Relaxed crystal structures

Y2O2Te (C2/c), relaxed in r2SCAN:
{"group": "C2/c", "cell": {"a": 13.137, "b": 3.958, "c": 7.818, "beta": 107.17}, "sites": [["Y", "8f", 0.3356, 0.0021, 0.4174], ["O", "8f", 0.2512, 0.5036, 0.3756], ["Te", "4e", 0, 0.0747, 0.25]]}

YInO2 (P3m1), no spin, relaxed in r2SCAN:
{"group": "P3m1", "cell": {"a": 3.445, "c": 6.787}, "sites": [["Y", "1a", 0, 0, 0], ["O", "1b", "1/3", "2/3", 0.1785], ["In", "1b", "1/3", "2/3", 0.4956], ["O", "1c", "2/3", "1/3", 0.8521]]}

Y2O2Se (I4/mmm), relaxed in r2SCAN:
{"group": "I4/mmm", "cell": {"a": 3.82, "c": 12.079}, "sites": [["Y", "4e", 0, 0, 0.3429], ["O", "4d", 0, 0.5, 0.25], ["Se", "2a", 0, 0, 0]]}
